Relaxed structures from a DFT study of these cases:
- C in place of one Ru atom 0.2 Å below the Ru/Si-terminated CsCl-type RuSi(110) surface
- C in place of one Ru atom 2.2 Å below the Ru/Si-terminated CsCl-type RuSi(110) surface
- C in place of one Ru atom 4.2 Å below the Ru/Si-terminated CsCl-type RuSi(110) surface

They can include metastable forms, forms that only their symmetry keeps from distorting, and reference structures, such as a clean host or a free molecule. Many lattices were held, and may come from another functional. Learned potentials proposed many of the starting structures, and made any amorphous part.

A slab (1 C, 35 Ru and 36 Si atoms), relaxed in rev-vdW-DF2 with the first 24 atoms held:
72
Lattice="8.7915 0 0 -2.9305 8.2887 0 0 0 23.9" pbc="T T F"
Ru 4.396 0 5.5
Si 1.954 0.691 5.5
Ru -0.488 1.381 5.5
Si 5.861 2.072 5.5
Ru 3.419 2.763 5.5
Si 0.977 3.454 5.5
Ru -1.465 4.144 5.5
Si 4.884 4.835 5.5
Ru 2.442 5.526 5.5
Si 0 6.216 5.5
Ru -2.442 6.907 5.5
Si 3.907 7.598 5.5
Si 0 0 7.572
Ru 6.349 0.691 7.572
Si 3.907 1.381 7.572
Ru 1.465 2.072 7.572
Si -0.977 2.763 7.572
Ru 5.373 3.454 7.572
Si 2.93 4.144 7.572
Ru 0.488 4.835 7.572
Si -1.954 5.526 7.572
Ru 4.396 6.216 7.572
Si 1.954 6.907 7.572
Ru -0.489 7.598 7.572
Ru 4.403 0.005 9.627
Si 1.947 0.697 9.646
Ru 8.3 1.382 9.614
Si 5.864 2.071 9.647
Ru 3.43 2.769 9.63
Si 0.977 3.444 9.649
Ru 7.321 4.14 9.642
Si 4.883 4.837 9.644
Ru 2.444 5.528 9.634
Ru 6.343 6.902 9.618
Si 3.914 7.602 9.645
Si -0.003 6.217 9.655
Si 0.019 0.001 11.732
Ru 6.384 0.705 11.693
Si 3.88 1.382 11.719
Ru 1.453 2.071 11.664
Si -0.965 2.772 11.742
Ru 5.355 3.449 11.733
Si 2.911 4.135 11.733
Ru 0.487 4.834 11.702
Si -1.948 5.53 11.729
Ru 4.413 6.222 11.703
Si 1.961 6.911 11.704
Ru -0.498 7.592 11.667
Ru 4.387 0.013 13.65
Ru -0.47 1.387 13.741
Ru 2.461 5.517 13.716
Ru -2.397 6.925 13.734
Si 5.828 2.101 13.831
Ru 3.307 2.73 13.763
Ru -1.454 4.143 13.755
Si 4.902 4.843 13.836
Si 0.022 6.227 13.775
Si 3.909 7.549 13.814
Si 1.949 0.705 13.945
Si 0.967 3.426 13.969
Ru 6.255 0.61 15.683
Ru 5.299 3.433 15.759
Ru 0.498 4.935 15.764
Ru 4.453 6.236 15.76
Ru -0.375 7.554 15.762
Si 3.913 1.325 15.863
C 8.225 1.371 15.882
Si 2.891 4.229 15.897
Si 6.814 5.512 16.019
Si -1.051 3.096 16.088
Si 2.055 6.85 16.114
Si -2.704 8.051 16.074

A slab (1 C, 35 Ru and 36 Si atoms), relaxed in rev-vdW-DF2 with the first 24 atoms held:
72
Lattice="8.7915 0 0 -2.9305 8.2887 0 0 0 23.9" pbc="T T F"
Ru 4.396 0 5.5
Si 1.954 0.691 5.5
Ru -0.488 1.381 5.5
Si 5.861 2.072 5.5
Ru 3.419 2.763 5.5
Si 0.977 3.454 5.5
Ru -1.465 4.144 5.5
Si 4.884 4.835 5.5
Ru 2.442 5.526 5.5
Si 0 6.216 5.5
Ru -2.442 6.907 5.5
Si 3.907 7.598 5.5
Si 0 0 7.572
Ru 6.349 0.691 7.572
Si 3.907 1.381 7.572
Ru 1.465 2.072 7.572
Si -0.977 2.763 7.572
Ru 5.373 3.454 7.572
Si 2.93 4.144 7.572
Ru 0.488 4.835 7.572
Si -1.954 5.526 7.572
Ru 4.396 6.216 7.572
Si 1.954 6.907 7.572
Ru -0.489 7.598 7.572
Si 1.947 0.698 9.65
Ru 8.299 1.376 9.636
Ru 3.419 2.755 9.635
Si 0.987 3.442 9.639
Ru -1.462 4.137 9.646
Si 4.888 4.843 9.617
Ru 2.452 5.523 9.635
Si 0.03 6.232 9.605
Ru 6.348 6.891 9.647
Si 3.901 7.61 9.64
Ru 1.451 8.286 9.63
Si 5.863 2.067 9.652
Si -1.721 5.545 11.595
Si 8.767 0.03 11.71
Ru 6.322 0.685 11.688
Si 3.9 1.397 11.746
Ru 1.449 2.058 11.707
Ru 5.331 3.426 11.682
Ru 0.523 4.821 11.724
Ru 4.338 6.237 11.689
Si 1.947 6.924 11.744
Ru -0.499 7.594 11.707
Si 7.787 2.816 11.807
Si 2.915 4.126 11.776
C 5.797 5.172 12.803
Ru 8.215 1.436 13.731
Ru 1.424 8.283 13.743
Ru 3.361 2.734 13.762
Si 0.797 3.48 13.832
Ru 2.42 5.52 13.774
Si -0.065 6.192 13.822
Ru 6.27 7.01 13.759
Si 1.899 0.696 13.851
Si 5.822 2.101 13.895
Si 3.824 7.579 13.886
Si 4.697 4.7 14.146
Ru 0.362 4.846 15.745
Ru 6.318 0.674 15.801
Ru 1.378 2.08 15.768
Si 7.706 2.836 15.836
Ru -0.539 7.574 15.767
Ru 5.261 3.363 15.924
Ru 4.35 6.212 15.87
Si 5.824 8.269 15.936
Si 3.816 1.306 15.972
Si 2.791 4.165 16.006
Si 1.897 6.927 15.974
Si 6.75 5.473 16.063

A slab (1 C, 35 Ru and 36 Si atoms), relaxed in rev-vdW-DF2 with the first 24 atoms held:
72
Lattice="8.7915 0 0 -2.9305 8.2887 0 0 0 23.9" pbc="T T F"
Ru 4.396 0 5.5
Si 1.954 0.691 5.5
Ru -0.488 1.381 5.5
Si 5.861 2.072 5.5
Ru 3.419 2.763 5.5
Si 0.977 3.454 5.5
Ru -1.465 4.144 5.5
Si 4.884 4.835 5.5
Ru 2.442 5.526 5.5
Si 0 6.216 5.5
Ru -2.442 6.907 5.5
Si 3.907 7.598 5.5
Si 0 0 7.572
Ru 6.349 0.691 7.572
Si 3.907 1.381 7.572
Ru 1.465 2.072 7.572
Si -0.977 2.763 7.572
Ru 5.373 3.454 7.572
Si 2.93 4.144 7.572
Ru 0.488 4.835 7.572
Si -1.954 5.526 7.572
Ru 4.396 6.216 7.572
Si 1.954 6.907 7.572
Ru -0.489 7.598 7.572
Ru 4.396 0 9.638
Si 1.963 0.694 9.646
Si 5.869 2.042 9.63
Ru 3.415 2.761 9.639
Si 0.996 3.423 9.632
Ru -1.465 4.144 9.58
Si 4.865 4.865 9.632
Ru 2.446 5.527 9.639
Si -0.008 6.247 9.63
Si 3.898 7.595 9.646
Ru 8.299 1.382 9.651
Ru -2.438 6.907 9.651
Si 0 0 11.739
Ru 6.341 0.681 11.717
Si 3.935 1.395 11.744
Ru 1.471 2.057 11.71
Ru 5.325 3.444 11.676
C -1.465 4.144 11.696
Si 2.931 4.144 11.744
Ru 0.536 4.845 11.676
Ru 4.39 6.232 11.71
Si 1.926 6.893 11.744
Ru -0.48 7.608 11.717
Si 7.914 2.476 11.849
Si -2.052 5.813 11.849
Ru 4.396 -0.001 13.743
Ru 3.401 2.76 13.732
Ru 2.461 5.528 13.731
Ru 8.314 1.344 13.814
Si 5.899 2.084 13.849
Si 0.941 3.433 13.846
Si 4.921 4.855 13.846
Si -0.038 6.204 13.848
Ru -2.453 6.945 13.814
Si 1.984 0.708 13.89
Si 3.877 7.58 13.89
Ru 5.383 3.454 15.729
Ru 0.476 4.834 15.729
Ru 6.34 0.693 15.799
Ru 1.474 2.081 15.804
Ru 4.386 6.207 15.804
Ru -0.479 7.595 15.798
Si -0.993 2.822 15.859
Si 2.93 4.144 15.924
Si 6.854 5.466 15.859
Si 3.897 1.368 15.955
Si 1.964 6.919 15.955
Si -2.93 8.287 16.105

A slab (1 C, 35 Ru and 36 Si atoms), relaxed in rev-vdW-DF2 with the first 24 atoms held:
72
Lattice="8.7915 0 0 -2.9305 8.2887 0 0 0 23.9" pbc="T T F"
Ru 4.396 0 5.5
Si 1.954 0.691 5.5
Ru -0.488 1.381 5.5
Si 5.861 2.072 5.5
Ru 3.419 2.763 5.5
Si 0.977 3.454 5.5
Ru -1.465 4.144 5.5
Si 4.884 4.835 5.5
Ru 2.442 5.526 5.5
Si 0 6.216 5.5
Ru -2.442 6.907 5.5
Si 3.907 7.598 5.5
Si 0 0 7.572
Ru 6.349 0.691 7.572
Si 3.907 1.381 7.572
Ru 1.465 2.072 7.572
Si -0.977 2.763 7.572
Ru 5.373 3.454 7.572
Si 2.93 4.144 7.572
Ru 0.488 4.835 7.572
Si -1.954 5.526 7.572
Ru 4.396 6.216 7.572
Si 1.954 6.907 7.572
Ru -0.489 7.598 7.572
Ru 4.396 0 9.617
Si 1.948 0.687 9.644
Ru 8.301 1.385 9.621
Si 5.874 2.072 9.638
Ru 3.425 2.766 9.629
Si 0.966 3.446 9.64
Ru -1.465 4.144 9.637
Si 4.895 4.842 9.64
Ru 2.436 5.523 9.629
Si -0.013 6.216 9.638
Ru -2.44 6.904 9.621
Si 3.913 7.601 9.644
Si 0 0 11.691
Ru 6.351 0.701 11.678
Si 3.894 1.365 11.707
Ru 1.455 2.069 11.681
Ru 5.395 3.461 11.722
Si 2.931 4.144 11.712
Ru 0.467 4.827 11.721
Ru 4.406 6.218 11.681
Si 1.967 6.923 11.707
Ru -0.49 7.587 11.678
Si -1.003 2.837 11.827
Si -1.926 5.451 11.827
Ru 4.396 -0.001 13.707
Ru 8.286 1.394 13.698
Ru 3.407 2.765 13.701
Ru 2.455 5.523 13.701
Ru -2.425 6.895 13.698
Si 1.965 0.696 13.767
Si 5.879 2.114 13.817
Si 0.919 3.466 13.805
Si 4.942 4.823 13.805
Si -0.017 6.174 13.816
Si 3.896 7.592 13.767
Ru 6.356 0.657 15.724
Ru 1.456 2.038 15.711
Ru 5.341 3.456 15.74
Ru 0.519 4.832 15.739
Ru 4.405 6.251 15.711
Ru -0.494 7.63 15.725
Si 2.931 4.144 15.816
Si 3.935 1.404 15.875
Si 1.926 6.883 15.875
Si 7.909 2.461 16.012
Si -2.048 5.827 16.011
Si 0 0 16.072
C -1.465 4.144 16.269

A slab (1 C, 35 Ru and 36 Si atoms), relaxed in rev-vdW-DF2 with the first 24 atoms held:
72
Lattice="8.7915 0 0 -2.9305 8.2887 0 0 0 23.9" pbc="T T F"
Ru 4.396 0 5.5
Si 1.954 0.691 5.5
Ru -0.488 1.381 5.5
Si 5.861 2.072 5.5
Ru 3.419 2.763 5.5
Si 0.977 3.454 5.5
Ru -1.465 4.144 5.5
Si 4.884 4.835 5.5
Ru 2.442 5.526 5.5
Si 0 6.216 5.5
Ru -2.442 6.907 5.5
Si 3.907 7.598 5.5
Si 0 0 7.572
Ru 6.349 0.691 7.572
Si 3.907 1.381 7.572
Ru 1.465 2.072 7.572
Si -0.977 2.763 7.572
Ru 5.373 3.454 7.572
Si 2.93 4.144 7.572
Ru 0.488 4.835 7.572
Si -1.954 5.526 7.572
Ru 4.396 6.216 7.572
Si 1.954 6.907 7.572
Ru -0.489 7.598 7.572
Ru 8.299 1.386 9.635
Si 5.909 2.097 9.613
Ru 3.409 2.756 9.623
Si 0.965 3.464 9.631
Ru 7.314 4.16 9.643
Ru 2.436 5.515 9.635
Ru 1.465 8.265 9.604
Si 1.97 0.648 9.691
Si 4.874 4.835 9.655
Ru -2.435 6.929 9.656
Si 3.914 7.592 9.651
Si -0.026 6.301 9.775
Si 4.079 1.375 11.49
Ru 6.348 0.67 11.702
Ru 1.417 2.109 11.688
Si 7.795 2.75 11.733
Ru 5.346 3.434 11.705
Si 2.94 4.171 11.716
Ru 0.461 4.84 11.71
Si -1.858 5.677 11.738
Ru 4.382 6.208 11.706
Si 1.873 6.908 11.725
Si -2.841 8.237 11.748
C 2.879 1.042 12.793
Ru 8.253 1.345 13.732
Ru 7.284 4.108 13.731
Ru 2.4 5.507 13.733
Si 5.84 2.076 13.84
Ru 3.38 2.802 13.801
Si 4.838 4.814 13.841
Si -0.053 6.207 13.831
Ru 6.29 6.826 13.762
Si 3.87 7.564 13.85
Ru 1.465 8.255 13.798
Si 0.913 3.427 13.879
Si 1.691 0.52 14.046
Ru 6.293 0.683 15.782
Ru 1.389 2.037 15.826
Ru 5.311 3.424 15.787
Ru 0.447 4.818 15.782
Ru 4.33 6.189 15.803
Si 7.756 2.771 15.939
Si 1.905 6.901 15.945
Ru -0.544 7.539 15.851
Si 3.83 1.351 16.032
Si 2.871 4.116 15.971
Si 6.781 5.47 15.991
Si 5.77 8.26 16.082

A slab (1 C, 35 Ru and 36 Si atoms), relaxed in rev-vdW-DF2 with the first 24 atoms held:
72
Lattice="8.7915 0 0 -2.9305 8.2887 0 0 0 23.9" pbc="T T F"
Ru 4.396 0 5.5
Si 1.954 0.691 5.5
Ru -0.488 1.381 5.5
Si 5.861 2.072 5.5
Ru 3.419 2.763 5.5
Si 0.977 3.454 5.5
Ru -1.465 4.144 5.5
Si 4.884 4.835 5.5
Ru 2.442 5.526 5.5
Si 0 6.216 5.5
Ru -2.442 6.907 5.5
Si 3.907 7.598 5.5
Si 0 0 7.572
Ru 6.349 0.691 7.572
Si 3.907 1.381 7.572
Ru 1.465 2.072 7.572
Si -0.977 2.763 7.572
Ru 5.373 3.454 7.572
Si 2.93 4.144 7.572
Ru 0.488 4.835 7.572
Si -1.954 5.526 7.572
Ru 4.396 6.216 7.572
Si 1.954 6.907 7.572
Ru -0.489 7.598 7.572
Si 2.19 0.719 9.496
Ru 8.237 1.407 9.625
Ru 3.402 2.772 9.644
Si 0.958 3.484 9.635
Ru 7.306 4.142 9.634
Ru 2.426 5.523 9.64
Ru 6.303 6.878 9.61
Ru 1.498 8.282 9.646
Si 5.841 2.089 9.67
Si 4.876 4.847 9.666
Si -0.02 6.247 9.719
Si 3.883 7.573 9.697
C 0.928 0.357 10.707
Ru 6.309 0.668 11.737
Si 3.825 1.339 11.748
Ru 1.404 2.149 11.739
Ru 5.324 3.436 11.713
Ru 0.418 4.862 11.708
Ru 4.353 6.189 11.727
Si 7.721 2.749 11.778
Si 2.873 4.153 11.756
Si 6.819 5.568 11.784
Si 1.712 6.962 11.752
Si 5.683 8.149 12.026
Ru 4.286 0.026 13.742
Ru 2.366 5.559 13.745
Ru 8.25 1.362 13.792
Ru 3.352 2.781 13.764
Ru 7.272 4.114 13.76
Si -0.086 6.264 13.811
Ru 6.298 6.837 13.849
Si 1.879 0.66 13.87
Si 5.797 2.089 13.875
Si 0.909 3.459 13.862
Si 4.795 4.824 13.892
Si 3.797 7.589 13.916
Ru 6.276 0.712 15.814
Ru 1.382 2.083 15.803
Ru 5.302 3.463 15.82
Ru 0.414 4.861 15.782
Ru 4.291 6.208 15.844
Ru -0.552 7.605 15.823
Si 3.822 1.403 15.989
Si 7.736 2.804 16.014
Si 2.846 4.146 15.956
Si 1.878 6.916 15.997
Si 5.787 8.287 16.009
Si 6.776 5.507 16.052
